Relaxed structures: BeHg4Se5

Biaxial strain was applied to BeHg4Se5 in the (100) plane. Positive strain is tensile. Indices refer to the conventional cell of the ordered crystal (I-4). The atoms and the rest of the lattice relaxed, so that the only stress is the imposed one.

BeHg4Se5 (I-4), relaxed in PBEsol (VASP):
{"group": "I-4", "cell": {"a": 9.34, "c": 5.949}, "sites": [["Be", "2a", 0, 0, 0], ["Hg", "8g", 0.102, 0.2881, 0.5019], ["Se", "2d", 0, 0.5, 0.75], ["Se", "8g", 0.084, 0.8202, 0.2119]]}

BeHg4Se5 (I-4), relaxed in SOGGA (VASP):
{"group": "I-4", "cell": {"a": 9.298, "c": 5.925}, "sites": [["Be", "2a", 0, 0, 0], ["Hg", "8g", 0.1019, 0.2877, 0.5025], ["Se", "2d", 0, 0.5, 0.75], ["Se", "8g", 0.084, 0.8197, 0.2116]]}

BeHg4Se5 (I-4), -1.6% biaxial strain in the (100) plane, relaxed in r2SCAN (VASP):
{"group": "C2", "cell": {"a": 13.258, "b": 5.898, "c": 9.259, "beta": 133.61}, "sites": [["Be", "2a", 0, 0.0005, 0], ["Hg", "4c", 0.1016, 0.5003, 0.8133], ["Hg", "4c", 0.2136, 0.9957, 0.6128], ["Se", "2b", 0, 0.7526, 0.5], ["Se", "4c", 0.0838, 0.2116, 0.2646], ["Se", "4c", 0.1791, 0.7908, 0.0949]]}

BeHg4Se5 (I-4), -1.6% biaxial strain in the (100) plane, relaxed in PBEsol (VASP):
{"group": "C2", "cell": {"a": 13.164, "b": 5.854, "c": 9.191, "beta": 133.6}, "sites": [["Be", "2a", 0, 0, 0], ["Hg", "4c", 0.1025, 0.5007, 0.8134], ["Hg", "4c", 0.2133, 0.9955, 0.6115], ["Se", "2b", 0, 0.7532, 0.5], ["Se", "4c", 0.0836, 0.212, 0.2646], ["Se", "4c", 0.1794, 0.7902, 0.0954]]}

BeHg4Se5 (I-4), -1.6% biaxial strain in the (100) plane, relaxed in SOGGA (VASP):
{"group": "C2", "cell": {"a": 13.105, "b": 5.83, "c": 9.149, "beta": 133.58}, "sites": [["Be", "2a", 0, 0.0001, 0], ["Hg", "4c", 0.1024, 0.5014, 0.8137], ["Hg", "4c", 0.2138, 0.9947, 0.6122], ["Se", "2b", 0, 0.7534, 0.5], ["Se", "4c", 0.0835, 0.2116, 0.265], ["Se", "4c", 0.1798, 0.7906, 0.0959]]}

BeHg4Se5 (I-4), -0.8% biaxial strain in the (100) plane, relaxed in r2SCAN (VASP):
{"group": "C2", "cell": {"a": 13.28, "b": 5.946, "c": 9.334, "beta": 134.3}, "sites": [["Be", "2a", 0, 0.0003, 0], ["Hg", "4c", 0.1013, 0.5011, 0.8134], ["Hg", "4c", 0.213, 0.997, 0.6121], ["Se", "2b", 0, 0.7512, 0.5], ["Se", "4c", 0.0841, 0.2114, 0.2642], ["Se", "4c", 0.1794, 0.7898, 0.0952]]}

BeHg4Se5 (I-4), -0.8% biaxial strain in the (100) plane, relaxed in PBEsol (VASP):
{"group": "C2", "cell": {"a": 13.185, "b": 5.902, "c": 9.266, "beta": 134.29}, "sites": [["Be", "2a", 0, 0, 0], ["Hg", "4c", 0.1022, 0.5013, 0.8136], ["Hg", "4c", 0.2126, 0.9969, 0.6107], ["Se", "2b", 0, 0.7515, 0.5], ["Se", "4c", 0.0838, 0.2119, 0.2642], ["Se", "4c", 0.1796, 0.7891, 0.0956]]}

BeHg4Se5 (I-4), -0.8% biaxial strain in the (100) plane, relaxed in SOGGA (VASP):
{"group": "C2", "cell": {"a": 13.126, "b": 5.877, "c": 9.224, "beta": 134.28}, "sites": [["Be", "2a", 0, 0, 0], ["Hg", "4c", 0.1021, 0.502, 0.8139], ["Hg", "4c", 0.2131, 0.9962, 0.6114], ["Se", "2b", 0, 0.7517, 0.5], ["Se", "4c", 0.0837, 0.2116, 0.2646], ["Se", "4c", 0.18, 0.7894, 0.0961]]}

BeHg4Se5 (I-4), +0.8% biaxial strain in the (100) plane, relaxed in r2SCAN (VASP):
{"group": "C2", "cell": {"a": 13.249, "b": 6.042, "c": 9.313, "beta": 134.29}, "sites": [["Be", "2a", 0, 0.9997, 0], ["Hg", "4c", 0.1014, 0.4994, 0.8133], ["Hg", "4c", 0.2126, 0.0024, 0.6117], ["Se", "2b", 0, 0.249, 0.5], ["Se", "4c", 0.0842, 0.7877, 0.2641], ["Se", "4c", 0.1792, 0.2111, 0.0949]]}

BeHg4Se5 (I-4), +0.8% biaxial strain in the (100) plane, relaxed in PBEsol (VASP):
{"group": "C2", "cell": {"a": 13.15, "b": 5.997, "c": 9.242, "beta": 134.27}, "sites": [["Be", "2a", 0, 0, 0], ["Hg", "4c", 0.1022, 0.4992, 0.8135], ["Hg", "4c", 0.2122, 0.0025, 0.6104], ["Se", "2b", 0, 0.2487, 0.5], ["Se", "4c", 0.0841, 0.7871, 0.2641], ["Se", "4c", 0.1794, 0.2118, 0.0952]]}

BeHg4Se5 (I-4), +0.8% biaxial strain in the (100) plane, relaxed in SOGGA (VASP):
{"group": "C2", "cell": {"a": 13.09, "b": 5.972, "c": 9.2, "beta": 134.27}, "sites": [["Be", "2a", 0, 0, 0], ["Hg", "4c", 0.102, 0.4987, 0.8137], ["Hg", "4c", 0.2127, 0.003, 0.611], ["Se", "2b", 0, 0.2486, 0.5], ["Se", "4c", 0.084, 0.7874, 0.2646], ["Se", "4c", 0.1798, 0.2116, 0.0956]]}

BeHg4Se5 (I-4), +1.6% biaxial strain in the (100) plane, relaxed in r2SCAN (VASP):
{"group": "C2", "cell": {"a": 13.189, "b": 6.09, "c": 9.215, "beta": 133.55}, "sites": [["Be", "2a", 0, 0.9995, 0], ["Hg", "4c", 0.1018, 0.5004, 0.813], ["Hg", "4c", 0.2128, 0.0029, 0.6119], ["Se", "2b", 0, 0.248, 0.5], ["Se", "4c", 0.0842, 0.7867, 0.2643], ["Se", "4c", 0.1787, 0.2111, 0.0944]]}

BeHg4Se5 (I-4), +1.6% biaxial strain in the (100) plane, relaxed in PBEsol (VASP):
{"group": "C2", "cell": {"a": 13.09, "b": 6.044, "c": 9.145, "beta": 133.54}, "sites": [["Be", "2a", 0, 0.9999, 0], ["Hg", "4c", 0.1024, 0.5002, 0.8131], ["Hg", "4c", 0.2124, 0.0031, 0.6107], ["Se", "2b", 0, 0.2478, 0.5], ["Se", "4c", 0.0841, 0.7862, 0.2644], ["Se", "4c", 0.179, 0.2118, 0.0947]]}

BeHg4Se5 (I-4), +1.6% biaxial strain in the (100) plane, relaxed in SOGGA (VASP):
{"group": "C2", "cell": {"a": 13.029, "b": 6.02, "c": 9.101, "beta": 133.53}, "sites": [["Be", "2a", 0, 0.9999, 0], ["Hg", "4c", 0.1022, 0.4998, 0.8134], ["Hg", "4c", 0.2129, 0.0036, 0.6114], ["Se", "2b", 0, 0.2476, 0.5], ["Se", "4c", 0.0841, 0.7863, 0.2649], ["Se", "4c", 0.1794, 0.2115, 0.0951]]}

BeHg4Se5 (I-4), +1.6% biaxial strain in the (100) plane, other dimensions held, relaxed in r2SCAN (VASP):
{"group": "C2", "cell": {"a": 13.413, "b": 6.09, "c": 9.409, "beta": 134.55}, "sites": [["Be", "2a", 0, 0.9999, 0], ["Hg", "4c", 0.1017, 0.4994, 0.813], ["Hg", "4c", 0.2121, 0.003, 0.6109], ["Se", "2b", 0, 0.2487, 0.5], ["Se", "4c", 0.0842, 0.7866, 0.264], ["Se", "4c", 0.1792, 0.2117, 0.0949]]}

BeHg4Se5 (I-4), +1.6% biaxial strain in the (100) plane, other dimensions held, relaxed in PBEsol (VASP):
{"group": "C2", "cell": {"a": 13.315, "b": 6.044, "c": 9.34, "beta": 134.55}, "sites": [["Be", "2a", 0, 0.0002, 0], ["Hg", "4c", 0.1025, 0.4993, 0.8133], ["Hg", "4c", 0.2115, 0.003, 0.6094], ["Se", "2b", 0, 0.2486, 0.5], ["Se", "4c", 0.0842, 0.7858, 0.2641], ["Se", "4c", 0.1794, 0.2125, 0.0952]]}

BeHg4Se5 (I-4), +1.6% biaxial strain in the (100) plane, other dimensions held, relaxed in SOGGA (VASP):
{"group": "C2", "cell": {"a": 13.255, "b": 6.02, "c": 9.298, "beta": 134.55}, "sites": [["Be", "2a", 0, 0.0002, 0], ["Hg", "4c", 0.1024, 0.4991, 0.8135], ["Hg", "4c", 0.2118, 0.0034, 0.6098], ["Se", "2b", 0, 0.2485, 0.5], ["Se", "4c", 0.0842, 0.7858, 0.2645], ["Se", "4c", 0.1798, 0.2124, 0.0955]]}
